Relaxed point defects in TiSnBa2O6 (Fm-3m)

Each is one defect in a periodic cell, named by the atoms that it adds and removes. Nearby atoms may have rearranged, and its site needn't be the most stable one. Unless it was free, the lattice is the bulk crystal's, which may come from another functional.

One Sn vacancy (Ba12O36Sn5Ti6, charge -4), loosely relaxed in r2SCAN:
59
Lattice="8.1241 4.062 -4.062 4.062 -8.1241 -4.062 -4.062 -4.062 -8.1241" pbc="T T T"
Ba 6.096 -6.1 -14.224
O 2.056 -8.135 -12.226
Ti 4.047 -8.14 -12.175
O 6.046 -8.124 -12.21
O 4.054 -6.14 -12.222
O 8.077 -6.057 -12.175
Sn 4.062 -4.063 -12.189
O 6.081 -4.068 -12.183
Ti 8.118 -4.063 -12.187
O 4.07 -1.985 -12.156
O 4.049 -8.137 -10.379
O 0.047 -4.073 -10.187
O 8.074 -4.077 -10.193
Ba 2.03 -2.026 -10.154
Ba 6.094 -2.029 -10.154
O 4.071 0.016 -10.153
Ba 2.114 -10.066 -10.075
O -0.047 -8.114 -10.127
Ba 2.117 -6.193 -10.064
Ba 5.995 -6.192 -10.064
O 4.053 -4.031 -10.11
O -0.013 -2.008 -8.166
O 1.793 -8.127 -8.125
O -0.044 -6.122 -8.135
O 8.171 -6.13 -8.139
O 4.048 -5.871 -8.114
O -2.056 -4.053 -8.089
Sn -0.002 -4.062 -8.128
Ti 4.045 -4.075 -8.112
Sn 8.125 -4.074 -8.137
O 10.202 -4.062 -8.104
O 2.054 -4.026 -8.114
O 6.046 -4.044 -8.126
O 4.056 -2.026 -8.11
O 8.129 -2.038 -8.143
Sn 4.061 0.01 -8.116
O 6.139 -0.019 -8.125
Ba 2.113 -6.186 -6.179
Ba 6.01 -6.183 -6.178
Ba 6.191 2.132 -6.187
O 0.014 -4.101 -6.072
O 8.115 -4.08 -6.101
O 4.047 -4.025 -6.119
Ba 6.089 -2.036 -6.098
O 4.111 0.015 -6.06
O 8.132 -0.033 -6.143
Ba 1.949 -1.941 -6.012
O 4.075 -8.112 -5.875
Ti 4.078 -8.111 -4.079
Ti 0.016 -4.052 -4.08
O 2.007 -4.1 -4.077
Sn 4.063 -4.063 -4.062
O 0.014 -2.256 -4.077
O 4.105 -2.002 -4.056
O 2.269 0.002 -4.066
Ti 4.068 0 -4.065
O 6.105 0.004 -4.071
O 4.076 -6.117 -4.025
Ba 1.944 -1.931 -2.127

One interstitial O atom (Ba12O37Sn6Ti6, charge -2), loosely relaxed in r2SCAN:
61
Lattice="8.1241 4.062 -4.062 4.062 -8.1241 -4.062 -4.062 -4.062 -8.1241" pbc="T T T"
Ti 8.107 -8.107 -16.223
Ba 6.104 -6.114 -14.23
O 2.051 -8.134 -12.244
Ti 4.034 -8.12 -12.189
O 6.013 -8.116 -12.155
O 4.053 -6.162 -12.212
O 8.106 -6.084 -12.198
Sn 4.061 -4.058 -12.18
O 6.146 -4.091 -12.228
O 4.047 -1.994 -12.201
Ba 1.982 -10.157 -10.165
O 3.975 -8.152 -10.22
O 4.056 -4.081 -10.185
O 8.031 -4.132 -10.157
O 4.051 -0.025 -10.183
O -0.011 -8.145 -10.122
Ba 2.05 -6.077 -10.146
Ba 6.038 -6.064 -10.12
O 0.066 -4.074 -10.144
Ba 2.069 -2.098 -10.125
Ba 6.019 -2.104 -10.124
O 4.032 -6.1 -8.36
O 4.049 -2.053 -8.333
Ti -0.035 -8.169 -8.221
O 1.944 -8.179 -8.102
Sn 4.028 -8.092 -8.099
O -0.015 -6.176 -8.119
O 8.111 -6.164 -8.097
O -2.075 -4.109 -8.11
Sn 0.002 -4.098 -8.089
Sn 8.082 -4.113 -8.093
O 10.171 -4.094 -8.099
O -0.022 -2.011 -8.096
O 8.103 -2.003 -8.099
Sn 4.04 -0.045 -8.105
O 6.143 0.018 -8.087
O 2.068 -4.087 -7.976
O 6.006 -4.084 -7.981
Ti 4.037 -4.089 -7.721
Ba 1.834 -6.234 -6.076
Ba 6.243 -6.224 -6.076
O 4.032 -5.186 -6.133
O 4.045 -2.995 -6.121
Ba 1.867 -1.934 -6.082
Ba 6.23 -1.947 -6.093
O 8.172 0.027 -6.142
Ba 6.057 2.03 -6.068
O 4.032 -8.153 -6.024
O -0.066 -4.08 -6.017
O 8.154 -4.084 -6.029
O 4.036 -0.002 -6.024
Sn 4.047 -4.084 -4.319
O 1.976 -4.074 -4.109
Ti -0.012 -4.047 -4.068
O -0.019 -2.073 -4.05
Ti 4.068 -0.08 -4.068
O 6.034 -0.006 -4.103
O 2.056 -0.024 -4.034
O 4.054 -6.212 -3.867
O 4.044 -1.942 -3.864
Ba 2.026 -2.047 -2.031

One interstitial Ba atom (Ba13O36Sn6Ti6, charge +2), loosely relaxed in r2SCAN:
61
Lattice="8.1241 4.062 -4.062 4.062 -8.1241 -4.062 -4.062 -4.062 -8.1241" pbc="T T T"
Ba 6.12 -6.057 -14.494
O 8.316 -6.079 -12.387
O 6.067 -8.319 -12.343
O 3.895 -6.115 -12.341
O 6.131 -3.876 -12.341
Ti 3.99 -8.203 -12.24
Sn 4.019 -4.012 -12.202
O 2.08 -8.157 -12.131
O 4.005 -1.985 -12.145
Ti 4.053 -0.074 -12.145
Ba 6.13 -6.1 -11.447
O 8.003 -4.187 -10.177
O 4.092 -0.049 -10.214
Ba 2.042 -10.19 -10.131
O 0.058 -8.045 -10.094
O 4.17 -8.002 -10.143
Ba 2.139 -6.089 -10.123
O 4.171 -4.173 -10.077
O 0.053 -4.113 -10.127
Ba 6.11 -2.092 -10.128
Ba 2.044 -2.043 -10.133
Ba 6.042 -6.074 -8.802
Ti 0.103 -8.008 -8.183
O 1.966 -8.125 -8.073
O 0.077 -6.135 -8.056
O -2.067 -4.102 -8.09
Sn 0.005 -4.076 -8.061
O 2.073 -3.999 -8.092
Sn 8.161 -4.015 -8.071
O 10.204 -4.026 -8.1
O 4.053 -2.093 -8.104
O -0.042 -1.993 -8.07
O 8.174 -1.968 -8.108
Sn 4.127 -0.057 -8.148
O 6.157 -0.075 -8.117
Ti 8.095 0.026 -8.1
Sn 4.003 -8.189 -8.031
Ti 3.948 -3.948 -7.993
O 3.857 -6.074 -7.863
O 8.275 -6.13 -7.903
O 6.068 -3.871 -7.891
O 4.02 -3.998 -6.085
Ba 6.095 -1.993 -6.07
O 8.083 0.043 -6.149
Ba 6.011 2.024 -6.061
O 4.028 -8.172 -5.972
Ba 2.021 -6.072 -6.028
O 0.017 -4.058 -6.019
O 8.108 -4.084 -5.994
Ba 2.003 -1.948 -6.027
O 3.957 0.107 -6.039
Ba 6.039 -6.149 -5.764
O -0.075 -2.089 -4.059
O 4.07 -6.106 -4.024
O 1.993 -4.006 -4.029
Sn 4.058 -4.021 -4.029
O 4.131 -1.968 -4.043
O 6.034 0.006 -4.031
Ti 4.148 -0.083 -3.928
O 2.071 -0.169 -3.84
Ba 2.011 -2.03 -2.003

One interstitial Ti atom (Ba12O36Sn6Ti7, charge +4), loosely relaxed in r2SCAN:
61
Lattice="8.1241 4.062 -4.062 4.062 -8.1241 -4.062 -4.062 -4.062 -8.1241" pbc="T T T"
Ba 6.053 -6.108 -14.279
O 6.037 -8.142 -12.175
O 4.112 -6.124 -12.184
O 8.055 -6.059 -12.211
Ti 7.986 -4.181 -12.237
Sn 4.04 -4.082 -12.233
O 6.084 -4.051 -12.179
O 4.012 -1.966 -12.231
Ti 4.096 -8.067 -12.131
Ti 4.074 -0.092 -12.098
O 2.151 -7.999 -12.041
O 7.979 -4.156 -10.205
O 0.085 -4.037 -10.186
Ba 6 -2.042 -10.18
O 4.055 0.01 -10.201
Ba 2.066 -10.116 -10.126
O -0.127 -8.144 -10.081
O 4.102 -8.046 -10.128
Ba 6.076 -6.109 -10.13
Ba 2.052 -6.025 -10.065
O 4.018 -4.069 -10.088
Ba 2.011 -2.009 -10.138
O -0.137 -6.124 -8.211
O -2.115 -4.114 -8.165
O 6.015 -4.099 -8.175
Ti 4.084 -3.967 -8.216
O 1.939 -8.157 -8.135
Sn 4.036 -8.101 -8.083
O 8.193 -6.126 -8.123
Sn 8.09 -4.063 -8.096
Sn -0.017 -4.024 -8.118
O 10.195 -3.961 -8.141
O 4.077 -2.071 -8.096
O -0.009 -1.958 -8.067
O 8.011 -1.965 -8.134
Sn 4.003 0.009 -8.096
O 6.085 0.049 -8.092
Ti 7.912 0.007 -8.13
O 2.094 -4.042 -7.996
O 3.927 -5.974 -7.743
Ba 1.32 -6.282 -6.296
O 8.2 -0.001 -6.206
Ba 6.459 -6.128 -6.115
O 4.445 -4.099 -6.067
Ba 2.009 -2.033 -6.052
Ba 6.121 -2.004 -6.071
Ba 6.045 2.06 -6.083
O 3.935 -7.753 -5.983
O -0.096 -4.037 -6.02
O 8.118 -4.035 -6.028
O 4.046 0.022 -6.031
Ti 3.688 -5.715 -5.73
O 2.409 -4.561 -4.584
O 4.422 -6.078 -4.106
Ti 4.083 0.037 -4.084
O 6.058 -0.012 -4.096
O 0.054 -2.082 -4.006
O 3.988 -1.921 -4.038
O 2.06 0.079 -3.976
Sn 4.223 -3.872 -3.895
Ba 2.014 -1.976 -2.015

One interstitial Sn atom (Ba12O36Sn7Ti6, charge +4), loosely relaxed in r2SCAN:
61
Lattice="8.1241 4.062 -4.062 4.062 -8.1241 -4.062 -4.062 -4.062 -8.1241" pbc="T T T"
Ba 6.058 -6.098 -14.292
Ti 7.989 -4.189 -12.253
O 6.04 -8.133 -12.172
O 4.107 -6.123 -12.177
O 8.063 -6.058 -12.223
Sn 4.04 -4.083 -12.228
O 6.087 -4.059 -12.186
O 4.014 -1.975 -12.208
Ti 4.099 -8.055 -12.125
O 2.15 -8.018 -12.071
Ti 4.084 -0.104 -12.045
O 7.961 -4.18 -10.2
O 0.086 -4.023 -10.184
Ba 5.987 -2.051 -10.175
O 4.058 -0.015 -10.18
Ba 2.071 -10.112 -10.132
O -0.096 -8.118 -10.073
O 4.095 -8.061 -10.15
Ba 6.069 -6.107 -10.118
Ba 2.038 -6.031 -10.075
O 4.018 -4.058 -10.092
Ba 2.014 -2.011 -10.135
O -0.163 -6.107 -8.229
O -2.119 -4.11 -8.151
O 6.013 -4.09 -8.174
Ti 4.087 -3.918 -8.223
O 10.209 -3.946 -8.157
O 1.944 -8.141 -8.116
Sn 4.043 -8.138 -8.121
O 8.197 -6.122 -8.119
Sn 8.096 -4.062 -8.099
Sn -0.023 -4.016 -8.122
O 4.076 -2.053 -8.113
O 0.008 -1.96 -8.073
O 7.987 -1.967 -8.126
Sn 4.004 0.019 -8.08
Ti 7.916 0.014 -8.119
O 6.084 0.057 -8.083
O 2.099 -4.06 -7.994
O 3.95 -6.006 -7.844
Ba 1.178 -6.249 -6.282
O 8.194 0.01 -6.2
Ba 6.539 -6.098 -6.104
O 4.395 -4.003 -6.088
Ba 2.019 -2.055 -6.058
Ba 6.132 -2.005 -6.066
Ba 6.05 2.077 -6.068
O 3.969 -7.861 -6.013
O -0.126 -4.029 -6.023
O 8.142 -4.028 -6.037
O 4.048 0.016 -6.025
Sn 3.733 -5.831 -5.82
O 2.356 -4.52 -4.536
Ti 4.086 0.02 -4.083
O 6.059 -0.007 -4.094
O 4.378 -6.102 -3.994
O 0.056 -2.094 -4.019
O 4.005 -1.917 -4.01
O 2.061 0.074 -3.984
Sn 4.208 -3.89 -3.914
Ba 2.008 -1.968 -2.016

One interstitial Sn atom (Ba12O36Sn7Ti6, charge +2), loosely relaxed in r2SCAN:
61
Lattice="8.1241 4.062 -4.062 4.062 -8.1241 -4.062 -4.062 -4.062 -8.1241" pbc="T T T"
Ba 6.066 -6.133 -13.852
Ti 4.055 -8.182 -12.171
O 6.073 -8.161 -12.161
O 2.085 -8.112 -12.18
O 4.068 -6.108 -12.158
O 8.122 -6.047 -12.156
O 6.149 -4.066 -12.162
Ti 8.083 -4.103 -12.248
Sn 4.059 -4.021 -12.18
O 4.1 -1.946 -12.187
Ti 4.171 -0.072 -12.118
Ba 2.057 -6.063 -10.383
Ba 2.04 -10.143 -10.159
O 4.099 -8.162 -10.233
O -0.031 -4.009 -10.238
O 8.197 -3.981 -10.192
Ba 2.03 -2.006 -10.163
Ba 6.208 -2.017 -10.159
O 4.134 -0.03 -10.168
O 0.009 -8.122 -10.084
Ba 6.123 -6.106 -10.146
O 4.132 -3.971 -10.125
O 2.028 -8.28 -8.277
O -0.144 -6.095 -8.285
O 4.255 -6.043 -8.313
O 2.089 -3.869 -8.301
Sn 4.138 -8.15 -8.172
Sn -0.02 -3.997 -8.173
Ti 4.167 -3.942 -8.205
O 8.109 -6.129 -8.145
Sn 8.094 -4.101 -8.086
O -2.085 -4.011 -8.132
O 6.067 -4.004 -8.121
O 4.151 -2.055 -8.102
O -0.04 -1.97 -8.119
Sn 4.091 -0.007 -8.095
O 6.171 0.033 -8.117
Ti 8.043 0.118 -8.06
O 10.195 -4.051 -7.911
O 8.128 -1.996 -7.892
Ba 2.073 -6.065 -7.227
O 4.024 -4.103 -6.158
O 4.029 -8.062 -6.053
Ba 6.04 -6.077 -6.112
Ba 2.066 -2.069 -6.113
Ba 6.115 -2.004 -6.061
O 8.096 0.08 -6.115
Ba 6.083 2.119 -6.072
O 0.072 -4.103 -6.044
O 8.101 -4.089 -6.005
O 4.108 0.012 -6.046
Sn 2.026 -6.075 -4.562
Sn 4.11 -4.01 -4.06
O 0.05 -2.087 -4.075
O 4.094 -1.971 -4.072
O 2.114 -0.038 -4.09
Ti 4.062 0.03 -4.068
O 6.061 0.049 -4.048
O 4.07 -6.104 -3.86
O 2.022 -4.046 -3.849
Ba 2.051 -2.005 -2.049

One interstitial Sn atom (Ba12O36Sn7Ti6, charge +3, atomic moments summing to 0.9 μB), loosely relaxed in r2SCAN:
61
Lattice="8.1241 4.062 -4.062 4.062 -8.1241 -4.062 -4.062 -4.062 -8.1241" pbc="T T T"
Ba 6.055 -6.083 -14.249
O 2.113 -8.095 -12.151
O 6.064 -8.103 -12.168
O 4.078 -6.129 -12.169
O 8.109 -6.023 -12.21
Sn 4.044 -4.075 -12.2
O 6.099 -4.064 -12.202
Ti 8.045 -4.12 -12.233
O 4.041 -1.967 -12.168
Ti 4.081 -8.062 -12.143
Ti 4.081 -0.102 -12.056
Ba 2.034 -10.126 -10.156
O 4.076 -8.122 -10.202
O 7.965 -4.152 -10.184
O 0.064 -4.046 -10.184
O 4.04 0.011 -10.191
O -0.011 -8.133 -10.081
Ba 2.022 -6.073 -10.097
Ba 6.099 -6.1 -10.139
O 4.047 -4.04 -10.097
Ba 2.024 -2.017 -10.142
Ba 5.986 -2.013 -10.145
Sn 4.077 -8.184 -8.188
O -0.153 -6.117 -8.212
O 10.226 -3.968 -8.192
Ti 4.088 -3.928 -8.229
O 1.982 -8.056 -8.06
O 4.206 -6.078 -8.073
O 8.18 -6.122 -8.112
O 6.01 -4.051 -8.104
Sn 8.099 -4.065 -8.092
O -2.117 -4.04 -8.115
Sn -0.016 -4.029 -8.128
O 4.047 -2.061 -8.117
O 0.066 -1.974 -8.111
Sn 4.043 0.043 -8.082
O 6.098 0.044 -8.094
O 2.116 -4.132 -8.029
O 7.966 -1.973 -8.004
Ti 8.044 0.077 -8.035
O 4.203 -8.061 -6.083
Ba 1.083 -6.079 -6.076
Sn 3.738 -6.073 -6.086
Ba 6.58 -6.084 -6.072
O 4.203 -4.085 -6.081
Ba 2.023 -2.062 -6.085
Ba 6.1 -2.016 -6.055
O 8.108 0.053 -6.132
Ba 6.054 2.091 -6.075
O 8.181 -4.045 -6.035
O -0.151 -3.944 -6.038
O 4.079 0.013 -6.028
O 4.199 -6.075 -4.097
O 1.979 -4.095 -4.098
O 2.115 -0.01 -4.065
Ti 4.079 -0.016 -4.095
O 6.065 0.011 -4.053
Sn 4.075 -3.972 -3.974
O -0.015 -2.075 -4.024
O 4.079 -1.957 -4.036
Ba 2.035 -2.001 -2.032

O in place of one Ba atom (Ba11O37Sn6Ti6, charge -2), loosely relaxed in r2SCAN:
60
Lattice="8.1241 4.062 -4.062 4.062 -8.1241 -4.062 -4.062 -4.062 -8.1241" pbc="T T T"
Ba 6.066 -6.04 -14.213
O 2.097 -8.081 -12.224
O 6.061 -8.101 -12.151
O 4.065 -6.111 -12.181
Sn 4.07 -4.033 -12.182
O 6.14 -4.05 -12.167
Ti 4.036 -8.164 -12.137
O 8.1 -6.02 -12.076
O 4.092 -1.936 -12.126
O 5.113 0.304 -10.65
O 4.114 -8.068 -10.207
O 0.124 -4.045 -10.233
O 8.131 -4.033 -10.189
Ba 6.142 -2.072 -10.157
Ba 2.022 -2.019 -10.158
O -0.038 -8.106 -10.096
Ba 2.038 -6.118 -10.146
Ba 6.078 -6.061 -10.145
O 4.048 -4.041 -10.095
O 3.774 0.075 -10.038
O -1.992 -4.071 -8.574
Ti 0.057 -8.164 -8.166
Sn 4.034 -8.145 -8.164
O 10.212 -4.071 -8.15
O 0.066 -1.962 -8.167
O 1.977 -8.068 -8.099
O 0.008 -6.117 -8.14
O 8.116 -6.127 -8.123
O 4.064 -6.038 -8.122
Sn -0.03 -4.03 -8.118
O 2.078 -4.038 -8.104
Ti 4.056 -4.032 -8.104
O 6.05 -4.036 -8.129
Sn 8.15 -4.043 -8.121
O 4.064 -2.051 -8.111
O 8.131 -1.969 -8.102
Sn 4.081 0.045 -8.011
O 6.136 -0.044 -8.03
O 4.029 -8.137 -6.099
Ba 2.006 -6.076 -6.107
Ba 6.102 -6.055 -6.108
O 4.08 -4.029 -6.143
Ba 2.003 -2.037 -6.075
Ba 6.123 -2.029 -6.07
O 8.139 0.039 -6.127
Ba 6.117 2.064 -6.101
O 0.007 -4.095 -6.047
O 8.148 -4.044 -6.049
O 4.057 -0.003 -5.995
O 3.971 -6.122 -4.201
Ti 4.131 -8.058 -4.15
O 1.998 -4.05 -4.085
Ti -0.06 -4.005 -4.119
O 6.063 0.03 -4.089
Sn 4.094 -4.092 -4.036
O 0.035 -2.079 -4.042
O 4.082 -1.989 -4.042
O 2.08 -0.002 -4.044
Ti 4.064 0.001 -4.019
Ba 2.04 -2.064 -2.06

O in place of one Ba atom (Ba11O37Sn6Ti6, charge -4), loosely relaxed in r2SCAN:
60
Lattice="8.1241 4.062 -4.062 4.062 -8.1241 -4.062 -4.062 -4.062 -8.1241" pbc="T T T"
Ba 6.013 -6.148 -14.273
O 2.049 -8.058 -12.265
Ti 8.128 -4.153 -12.265
Ti 3.967 -8.24 -12.209
O 6.037 -8.137 -12.202
O 4.041 -6.172 -12.22
Sn 4.036 -4.145 -12.218
O 6.122 -4.138 -12.202
O 4.048 -2.184 -12.185
O 8.055 -6.055 -12.113
Ti 1.014 -11.179 -11.178
O 4.094 -8.084 -10.261
Ba 2.093 -1.956 -10.283
O 1.992 -10.219 -10.249
Ba 1.988 -6.166 -10.17
Ba 6.059 -6.131 -10.21
O -0.018 -4.091 -10.228
O 8.035 -4.075 -10.232
Ba 6.061 -2.114 -10.234
O -0.125 -8.053 -10.116
O 4.039 -4.13 -10.102
O 4.019 -0.055 -10.075
Sn 3.974 -8.219 -8.257
O 4.028 -6.051 -8.195
O -1.96 -4.109 -8.195
O 2.079 -4.079 -8.163
Ti 4.014 -4.103 -8.151
Sn 8.042 -4.084 -8.153
O 0.082 -2.007 -8.235
Ti 8.032 0.007 -8.203
O 1.912 -8.073 -8.136
O 8.04 -6.193 -8.134
O -0.021 -6.145 -8.148
Sn 0.047 -4.08 -8.121
O 6 -4.108 -8.136
O 10.004 -4.084 -8.115
O 4.046 -2.098 -8.129
O 8.026 -2.012 -8.138
O 6.126 -0.086 -8.066
Sn 4.072 0.017 -8.074
O 4.058 -8.13 -6.294
Ba 5.997 -6.187 -6.168
O 4.028 -4.078 -6.16
O 8.104 -0.085 -6.182
O 0.084 -4.183 -6.066
Ba 1.972 -2.065 -6.111
Ba 6.06 -2.052 -6.118
Ba 2.059 -6.239 -6.025
O 8.034 -4.087 -6.048
O 4.06 -0.026 -6.046
Ba 6.196 2.133 -6.026
O 2.066 -0.037 -4.156
O 4.016 -6.029 -4.126
O 1.965 -4.106 -4.075
O 0.045 -2.155 -4.076
O 4.01 -1.997 -4.089
O 5.991 -0.074 -4.074
Ti 4.022 -0.016 -4.063
Sn 4.029 -4.027 -4.047
Ba 1.883 -2.002 -1.977

O in place of one Ba atom (Ba11O37Sn6Ti6, charge -1, atomic moments summing to 0.9 μB), loosely relaxed in r2SCAN:
60
Lattice="8.1241 4.062 -4.062 4.062 -8.1241 -4.062 -4.062 -4.062 -8.1241" pbc="T T T"
Ba 6.065 -6.046 -14.202
Ti 4.019 -8.173 -12.151
O 2.098 -8.091 -12.232
O 6.092 -8.122 -12.198
O 4.075 -6.118 -12.185
Sn 4.07 -4.039 -12.18
O 6.144 -4.041 -12.17
O 8.094 -6.042 -12.105
O 4.072 -1.918 -12.14
O 4.123 -8.076 -10.232
Ba 2.041 -6.122 -10.158
Ba 6.081 -6.057 -10.153
O 0.047 -4.04 -10.199
O 8.134 -4.042 -10.183
Ba 2.018 -2.035 -10.155
Ba 6.146 -2.04 -10.164
O -0.027 -8.124 -10.101
O 4.062 -4.031 -10.099
O 3.96 -0.002 -10.06
O -2.027 -4.142 -8.374
Ti 0.06 -8.17 -8.175
Sn 4.031 -8.154 -8.198
O 0.048 -1.973 -8.166
O 1.984 -8.084 -8.095
O 0.023 -6.124 -8.139
O 8.129 -6.126 -8.113
O 4.061 -6.048 -8.122
O 10.234 -4.053 -8.132
Sn -0.004 -4.037 -8.099
O 2.083 -4.039 -8.116
Ti 4.068 -4.04 -8.107
O 6.046 -4.047 -8.125
Sn 8.136 -4.045 -8.125
O 4.073 -2.052 -8.12
O 8.129 -1.976 -8.108
Sn 4.086 0.028 -7.969
O 6.135 -0.045 -8.042
O -3.076 -3.42 -6.592
O 4.079 -4.017 -6.15
O 4.04 -8.139 -6.103
Ba 1.986 -6.056 -6.123
Ba 6.11 -6.065 -6.097
O 8.154 -4.057 -6.061
Ba 1.998 -2.039 -6.071
Ba 6.139 -2.028 -6.064
O 8.133 0.038 -6.121
Ba 6.091 2.036 -6.119
O 0.009 -4.09 -6.042
O 4.059 -0.008 -5.965
O 3.963 -6.118 -4.262
Ti 4.042 -8.06 -4.248
Ti -0.053 -4.006 -4.111
O 1.997 -4.048 -4.075
O 6.054 0.026 -4.052
Sn 4.09 -4.087 -4.044
O 0.036 -2.08 -4.028
O 4.079 -1.988 -4.032
O 2.071 0 -4.035
Ti 4.059 -0.002 -4.011
Ba 2.053 -2.078 -2.054

O in place of one Ti atom (Ba12O37Sn6Ti5, charge -2), loosely relaxed in r2SCAN:
60
Lattice="8.1241 4.062 -4.062 4.062 -8.1241 -4.062 -4.062 -4.062 -8.1241" pbc="T T T"
Ba 6.236 -6.232 -14.344
O 2.106 -8.064 -12.176
Ti 4.062 -8.148 -12.205
O 4.072 -6.186 -12.155
Sn 4.067 -4.192 -12.19
O 6.163 -4.143 -12.209
O 3.995 -2.259 -12.158
O 6.021 -8.124 -12.121
O 8.163 -6.002 -12.105
Ti 8.091 -4.08 -12.135
Ba 2.151 -1.901 -10.284
Ba 1.892 -10.186 -10.185
O 4.031 -8.156 -10.2
O 0.005 -4.079 -10.206
O 8.018 -4.032 -10.216
Ba 5.963 -1.947 -10.238
Ba 2.035 -6.118 -10.121
Ba 6.086 -6.103 -10.144
O 4.069 -4.148 -10.069
O 0.035 -8.048 -10.05
O 4.088 0.002 -9.995
Sn 4.077 -8.142 -8.171
Sn 0.068 -4.054 -8.154
O 9.997 -4.069 -8.156
O -2.075 -3.768 -8.231
O 0.009 -1.993 -8.151
O 8.047 -1.946 -8.177
O 8.053 -6.174 -8.116
O -0.083 -6.088 -8.111
O 4.087 -6.083 -8.083
O 2.093 -4.089 -8.118
Ti 4.04 -4.041 -8.124
O 6.025 -4.042 -8.124
Sn 8.047 -4.042 -8.143
O 4.048 -2.108 -8.086
Ti 8.077 -0.027 -8.1
O 2.023 -8.071 -8.004
Sn 4.067 0.015 -8.042
O 6.151 0.018 -8.033
O 4.064 -4.01 -6.165
O 8.149 -0.109 -6.166
Ba 6.071 -5.996 -6.081
O -0.092 -4.003 -6.098
Ba 2.01 -2.042 -6.09
Ba 6.071 -2.019 -6.086
O 4.194 -7.893 -6.003
Ba 2.088 -6.138 -5.958
O 8.081 -4.035 -6.026
O 4.057 0.003 -6.02
Ba 6.164 2.097 -5.968
O 1.925 -3.996 -4.101
Sn 4.06 -3.998 -4.059
O 4.029 -1.987 -4.052
O 5.999 -0.094 -4.057
O 2.069 -0.05 -4.074
O 4.038 -5.931 -4.036
O -0.039 -2.05 -3.978
Ti 4.057 0.018 -4.023
Ba 2.03 -2.161 -2.05
O 0.748 -0.363 -0.688

O in place of one Ti atom (Ba12O37Sn6Ti5, charge -4), loosely relaxed in r2SCAN:
60
Lattice="8.1241 4.062 -4.062 4.062 -8.1241 -4.062 -4.062 -4.062 -8.1241" pbc="T T T"
Ba 6.244 -6.077 -14.228
Ti 4.066 -8.168 -12.241
O 4.118 -6.159 -12.192
Sn 4.104 -4.158 -12.203
O 4.109 -2.223 -12.173
O 6.037 -8.118 -12.149
O 2.105 -8.038 -12.133
O 8.164 -6.024 -12.118
O 6.208 -4.116 -12.148
Ba 1.921 -10.277 -10.265
Ba 6.001 -1.903 -10.291
O 4.069 -8.116 -10.23
Ba 2.049 -6.113 -10.156
Ba 6.116 -6.106 -10.173
O 0.072 -4.056 -10.24
O 8.137 -4.06 -10.163
Ba 2.201 -1.984 -10.246
O -0.001 -8.045 -10.054
O 4.069 -4.133 -10.087
O 4.089 0.003 -10.016
O 10.801 -4.117 -8.755
Sn 4.071 -8.157 -8.236
O 1.99 -8.15 -8.168
O 4.037 -6.036 -8.165
O 2.109 -4.03 -8.153
Ti 0.044 -8.111 -8.097
O 0.102 -6.153 -8.101
O 8.138 -6.149 -8.146
O -1.854 -4.067 -8.133
Sn 0.096 -4.071 -8.125
Ti 4.063 -4.079 -8.132
O 5.997 -4.111 -8.132
Sn 7.982 -4.062 -8.123
O 4.086 -2.109 -8.096
O 0.06 -1.963 -8.123
O 8.049 -1.991 -8.145
Sn 4.092 0.005 -8.072
O 6.186 -0.015 -8.099
O 9.887 -3.988 -7.606
O 4.227 -8.17 -6.317
O 4.067 -4.014 -6.156
O 8.173 -0.076 -6.172
Ba 2.048 -2.036 -6.092
Ba 6.095 -2.022 -6.098
O 4.112 -0.016 -6.058
Ba 6.231 2.027 -6.088
Ba 5.951 -6.235 -5.953
Ba 2.157 -6.148 -6.013
O 0.096 -4.089 -6.046
O 7.965 -4.079 -6.007
O 0 -2.127 -4.163
O 2.147 0.007 -4.187
Ti 0.019 -4.085 -4.089
O 1.977 -4.017 -4.052
O 4.048 -1.966 -4.062
O 6.049 -0.09 -4.091
O 4.096 -5.918 -4.025
Sn 4.061 -3.977 -4.034
Ti 4.078 0.036 -4.04
Ba 1.924 -1.939 -1.919

O in place of one Ti atom (Ba12O37Sn6Ti5, charge -6), loosely relaxed in r2SCAN:
60
Lattice="8.1241 4.062 -4.062 4.062 -8.1241 -4.062 -4.062 -4.062 -8.1241" pbc="T T T"
Ba 6.247 -6.227 -14.36
Ti 4.06 -8.193 -12.26
O 4.056 -6.185 -12.184
Sn 4.087 -4.205 -12.219
O 6.173 -4.139 -12.212
O 4.065 -2.277 -12.22
O 2.109 -8.069 -12.123
O 6.02 -8.072 -12.13
O 8.146 -6.004 -12.09
Ba 1.869 -10.311 -10.294
O 4.082 -8.111 -10.254
Ba 5.95 -1.851 -10.335
Ba 2.245 -1.838 -10.345
Ba 2.045 -6.106 -10.157
Ba 6.083 -6.092 -10.171
O 0.119 -4.077 -10.227
O 8.017 -4.037 -10.215
O -0.038 -8.003 -10.062
O 4.085 -4.109 -10.092
O 4.068 0.028 -9.909
Sn 4.036 -8.162 -8.281
O 1.948 -8.166 -8.223
O 4.043 -6.03 -8.174
O 2.153 -4.034 -8.15
O 8.014 -1.971 -8.152
Ti 0.002 -8.115 -8.118
O 0.131 -6.16 -8.081
O 8.006 -6.162 -8.127
O -1.726 -4.06 -8.133
Sn 0.192 -4.08 -8.108
Ti 4.071 -4.065 -8.121
O 5.986 -4.086 -8.103
Sn 7.951 -4.05 -8.136
O 9.873 -4.083 -8.102
O 4.086 -2.096 -8.073
O 0.117 -1.961 -8.113
Sn 4.086 0.033 -7.982
O 6.174 0.031 -8.042
O 4.042 -8.169 -6.358
O 4.044 -4.015 -6.158
O 8.151 -0.101 -6.183
Ba 2.043 -2.029 -6.08
Ba 6.084 -2.015 -6.095
O 0.125 -4.101 -6.029
O 8.003 -4.057 -6.025
O 4.054 0.001 -6.002
Ba 6.244 2.177 -5.967
Ba 2.182 -6.285 -5.903
Ba 5.857 -6.308 -5.878
O -0.032 -2.125 -4.177
O 4.094 -8.093 -4.088
Ti 0.002 -4.069 -4.073
O 4.079 -1.931 -4.081
O 2.108 -0.06 -4.115
O 6.02 -0.055 -4.118
O 4.044 -5.828 -4.015
O 1.948 -3.97 -4.026
Sn 4.036 -3.904 -4.026
Ti 4.061 0.073 -3.993
Ba 1.87 -1.893 -1.879
